Relaxed surfaces of CdCuInSe3 (I-42d)

Miller indices refer to the conventional cell with roughly a = 5.9 Å, c = 35.4 Å. A slab's termination, or an adsorbate's site, needn't be the most stable one. Unless it was free, the lattice is the bulk crystal's, which may come from another functional.

A (110) slab (12 Cd, 12 Cu, 12 In and 36 Se atoms), relaxed in r2SCAN+rVV10:
72
Lattice="8.295 0 0 -4.1475 17.8113 0 0 0 25.0117" pbc="T T F"
Se 4.149 10.598 7.017
Se -0.241 4.519 7.097
Se -0.109 16.14 7.062
Se 4.278 16.181 7.092
Se 0.034 10.508 7.183
Se 4.184 4.46 7.281
Cd 6.127 9.264 7.837
In 2.09 15.102 7.831
Cd 2.205 9.229 7.884
Cu -2.059 15.134 7.896
Cu 6.202 3.419 7.97
In 1.877 3.501 7.969
Cu 4.177 11.653 9.146
Cu 0.042 5.577 9.205
Cd -0.07 17.702 9.172
Cd 4.168 17.714 9.216
Se 6.191 1.5 9.345
Se -2.234 13.251 9.324
In 4.249 5.887 9.448
Se 1.959 7.169 9.446
Se 6.463 7.235 9.421
In -0.008 11.89 9.358
Se 2.263 13.183 9.533
Se 2.053 1.527 9.608
Se 0.086 4.395 11.343
Se 4.156 10.419 11.265
Cu 2.086 14.697 11.407
Se 0.123 16.126 11.353
Se 4.028 16.15 11.393
In 6.21 2.913 11.54
Cu 2.079 3.038 11.518
Cd -2.035 8.839 11.548
In -2.079 14.73 11.475
Se 4.057 4.418 11.617
Cd 2.074 8.798 11.564
Se 0.029 10.48 11.572
Se 2.103 1.575 13.44
Se 1.984 13.324 13.395
Cd 0 17.704 13.448
In -0.005 5.825 13.537
In 4.136 11.819 13.472
Cu 0.006 11.944 13.494
Cd -4.108 17.744 13.464
Cu 4.16 5.791 13.605
Se 6.102 7.244 13.619
Se 6.23 1.514 13.746
Se 2.196 7.22 13.659
Se -1.987 13.3 13.669
Se -0.02 10.432 15.404
Se 4.337 4.278 15.479
In 2.176 14.792 15.564
Se -0.115 16.075 15.565
Se 4.389 16.141 15.59
In 2.066 2.984 15.654
Se -0.16 4.345 15.688
Se 4.118 10.405 15.666
Cd 2.004 8.796 15.84
Cd 6.242 8.808 15.796
Cu -2.032 14.482 15.806
Cu 6.251 2.747 15.866
Cu 4.128 12.324 17.041
In -0.197 12.406 17.043
Cd 4.278 0.323 17.128
Cu 0.015 6.228 17.116
Cd 8.201 0.359 17.175
In 4.164 6.197 17.181
Se 2.11 13.365 17.731
Se 2.108 1.602 17.829
Se 1.964 7.234 17.949
Se 6.352 7.275 17.92
Se -2.315 13.424 17.915
Se 6.222 1.693 17.994

A (105) slab (12 Cd, 12 Cu, 12 In and 36 Se atoms), relaxed in r2SCAN+rVV10 with the first 26 atoms held:
72
Lattice="5.8654 0 0 -2.9327 23.0709 0 0 0 27.8218" pbc="T T F"
Se 4.306 9.642 11.575
Cu 2.933 7.655 11.718
Se 4.245 5.653 11.969
Cu 2.933 3.651 12.22
Se 4.306 1.664 12.363
Cd 0 22.49 12.535
Se 1.559 20.364 12.564
In 0 18.301 12.885
Se 1.466 16.158 13.221
Cu 0 14.254 13.352
Se 1.373 12.267 13.495
Se 1.559 7.897 13.696
Cd 0 10.023 13.667
In 0 5.834 14.017
Se 1.621 3.789 14.233
In 0 1.745 14.45
Cd 2.933 20.626 14.799
Se -1.374 22.752 14.771
Se -1.559 18.382 14.971
Cu 2.933 16.395 15.114
Se -1.466 14.491 15.246
In 2.933 12.348 15.582
Cd 2.933 8.159 15.931
Se 4.492 10.285 15.903
Se 4.306 5.914 16.104
Cu 2.933 3.927 16.247
Se 4.459 9.277 7.159
Se 4.498 5.381 7.657
Se 4.428 1.013 7.973
Cu 2.948 10.614 8.111
Cu 3.41 7.423 8.169
Se 1.602 19.826 8.367
Cd 3.288 3.298 8.514
Se 1.673 16.072 8.758
In 0.409 21.948 8.902
Se 1.31 11.711 9.208
In -0.147 9.496 9.371
Cu 0.507 18.033 9.382
Cd 0.284 14.139 9.593
Se 1.62 7.563 9.713
In -0.046 5.565 9.854
Cd -0.018 1.288 10.206
Se 1.459 3.448 10.313
Cu 2.73 20.08 10.439
Se -1.624 22.072 10.472
Se -1.437 18.282 10.711
In 2.922 16.166 11.019
Cd 2.864 11.803 11.355
Se -1.483 14.012 11.432
Se 4.277 1.929 16.509
Cu 2.82 0.026 16.816
Se 1.309 21.051 16.868
Se 1.462 16.596 17.02
Cd -0.014 18.756 17.119
In -0.042 14.467 17.471
Se 1.486 12.378 17.755
Se 1.312 8.598 17.993
Cu -0.203 10.573 18.03
Se 1.479 4.152 18.155
Cd -0.002 6.301 18.261
In -2.538 21.142 18.434
In -0.046 2.058 18.674
Cd 3.298 16.744 18.807
Se 1.746 0.136 18.945
Cu 3.417 12.677 19.089
Se -1.425 19.034 19.363
In 3.361 8.761 19.542
Se -1.34 14.681 19.679
Cd 3.33 4.298 19.967
Se -1.33 10.893 20.093
Se 4.425 6.621 20.471
Se 4.433 2.173 20.762

A (106) slab (20 Cd, 20 Cu, 20 In and 60 Se atoms), relaxed in r2SCAN+rVV10:
120
Lattice="5.8654 0 0 0 50.0749 0 0 0 23.0534" pbc="T T F"
Se 4.321 20.76 6.938
Se 4.222 33.289 6.961
Se 4.51 25.074 7.127
Se 4.589 37.578 7.072
Se 4.507 3.975 7.233
Se 4.433 8.234 7.18
Se 4.543 12.642 7.219
Se 4.296 16.653 7.204
Se 4.322 29.281 7.246
Se 4.488 41.737 7.163
Se 4.293 45.862 7.188
Se 4.459 0.173 7.284
Cu 3.435 18.749 7.726
Cd 3.189 22.878 7.727
Cd 3.161 35.499 7.673
Cu 3.31 31.326 7.803
Cd 3.331 10.489 7.91
Cu 3.437 14.601 7.904
Cu 3.347 2.125 8.047
In 3.348 6.051 8.001
In 3.256 27.055 8.005
In 3.168 43.729 7.995
Cd 3.201 48.146 7.956
In 3.599 39.554 8.345
Se 1.508 18.809 9.135
Cd 5.693 20.845 9.132
Cd 5.591 33.47 9.138
In 5.811 16.698 9.246
Se 1.405 31.414 9.198
Cu 5.578 4.155 9.348
Cu 5.532 25.082 9.291
Se 1.145 35.751 9.338
Cu 5.473 37.743 9.338
Cu 5.531 41.572 9.35
Se 1.406 2.302 9.379
Cd 0.019 8.368 9.408
In 5.862 12.674 9.433
Se 1.65 14.684 9.445
Se 1.213 23.173 9.396
In 5.795 29.304 9.387
Cd 5.756 45.96 9.42
In 5.74 0.208 9.522
Se 1.215 27.013 9.548
Se 1.203 39.657 9.461
Se 1.308 6.057 9.556
Se 1.166 43.609 9.554
Se 1.492 10.517 9.703
Se 1.365 48.087 9.742
Cd 2.88 18.828 11.345
Cu 2.828 27.123 11.344
Cu 2.997 14.654 11.444
Se 4.259 25.182 11.35
Cd 2.821 31.407 11.381
In 2.66 35.569 11.414
Se 4.454 4.205 11.511
Se 4.263 12.595 11.527
Se 4.364 16.651 11.476
Se 4.454 20.985 11.542
In 2.784 22.974 11.467
Se 4.19 29.153 11.477
Se 4.345 37.632 11.527
Se 4.356 41.705 11.488
In 2.784 2.216 11.586
Se 4.364 8.539 11.577
Cu 2.997 10.535 11.609
Se 4.356 33.56 11.566
In 2.66 39.696 11.64
Se 4.19 46.112 11.577
Se 4.259 0.007 11.703
Cd 2.88 6.362 11.708
Cd 2.821 43.857 11.672
Cu 2.828 48.142 11.71
Se 1.365 27.177 13.311
Se 1.492 14.672 13.351
Se 1.308 19.132 13.498
In 5.74 24.982 13.532
Se 1.166 31.655 13.5
Se 1.215 48.251 13.506
Se 1.65 10.505 13.608
In 5.862 12.516 13.621
Cd 0.019 16.821 13.645
Cd 5.756 29.304 13.633
Se 1.203 35.608 13.593
Se 1.213 2.017 13.657
Cu 5.578 21.035 13.705
Se 1.406 22.887 13.674
Cu 5.531 33.692 13.703
Cu 5.473 37.522 13.715
Se 1.145 39.513 13.715
In 5.795 45.961 13.666
Cu 5.532 0.107 13.762
In 5.811 8.492 13.807
Cd 5.693 4.345 13.921
Se 1.508 6.381 13.918
Cd 5.591 41.794 13.915
Se 1.405 43.851 13.855
In 3.599 35.71 14.709
Cu 3.347 23.065 15.006
In 3.256 48.209 15.049
Cu 3.437 10.588 15.149
Cd 3.331 14.701 15.143
In 3.348 19.139 15.053
Cd 3.201 27.119 15.098
In 3.168 31.536 15.059
Cd 3.189 2.312 15.326
Cu 3.435 6.441 15.327
Cu 3.31 43.938 15.251
Cd 3.161 39.765 15.381
Se 4.296 8.536 15.849
Se 4.543 12.548 15.834
Se 4.507 21.215 15.821
Se 4.459 25.017 15.77
Se 4.322 45.984 15.807
Se 4.51 0.115 15.927
Se 4.433 16.955 15.873
Se 4.293 29.403 15.865
Se 4.488 33.527 15.89
Se 4.589 37.686 15.982
Se 4.321 4.429 16.116
Se 4.222 41.975 16.092

A (112) slab (12 Cd, 12 Cu, 12 In and 36 Se atoms), relaxed in r2SCAN+rVV10 with the first 24 atoms held:
72
Lattice="8.295 0 0 0 18.2879 0 0 0 25.5948" pbc="T T F"
Cd 2.074 8.203 11.229
Cd 6.221 8.203 11.229
Cd 0 17.347 11.229
Cd 4.147 17.347 11.229
Se 2.074 0.67 11.47
Se 4.148 9.814 11.47
Se 6.221 0.611 11.726
Se 0 9.755 11.726
Cu 4.147 4.746 12.554
In 0 4.8 12.566
Cu 2.074 13.89 12.554
In 6.221 13.943 12.566
Se 2.205 6.152 12.881
Se 6.09 6.152 12.881
Se 0.132 15.296 12.881
Se 4.016 15.296 12.881
In 2.074 1.523 13.932
Cu 6.221 1.576 13.945
Cu 0 10.72 13.945
In 4.147 10.666 13.932
Se 4.257 2.951 14.153
Se 1.965 12.095 14.153
Se 8.186 2.901 14.365
Se 6.33 12.045 14.365
Se 2.083 1.967 7.325
Se 4.138 11.111 7.325
Se 6.203 1.804 7.45
Se 0.018 10.948 7.45
Cd 4.022 0.436 7.838
Cd 0.11 0.466 7.8
Cd 2.199 9.58 7.838
Cd 6.111 9.61 7.8
In 4.128 5.677 8.584
In 2.093 14.82 8.584
Se 1.936 7.151 8.723
Se 6.316 7.173 8.714
Se 4.285 16.295 8.723
Se 8.201 16.317 8.714
Cu 8.251 5.969 9.183
Cu 6.265 15.113 9.183
Cu 2.131 2.324 9.697
Cu 4.09 11.468 9.697
In 6.221 2.515 9.946
In 0 11.659 9.946
Se 0.168 3.852 10.128
Se 6.053 12.996 10.128
Se 3.977 3.786 10.378
Se 2.245 12.93 10.378
Se 8.261 8.755 15.342
Se 6.255 17.899 15.342
Cd 6.239 7.043 15.433
Cd 2.024 7.083 15.419
Cd 4.197 16.227 15.419
Cd 8.277 16.187 15.433
Se 4.141 8.676 15.587
Se 2.08 17.82 15.587
Cu 8.263 3.712 16.724
In 4.067 3.986 16.667
Cu 6.253 12.856 16.724
In 2.154 13.13 16.667
Se 6.336 5.131 17.131
Se 1.866 5.202 17.145
Se 4.356 14.346 17.145
Se 8.18 14.275 17.131
Cu 2.108 1.06 17.361
In 6.373 1.17 17.394
Cu 4.113 10.204 17.361
In 8.143 10.314 17.394
Se 4.086 1.92 18.298
Se 2.135 11.064 18.298
Se 0.236 1.986 18.371
Se 5.985 11.13 18.371
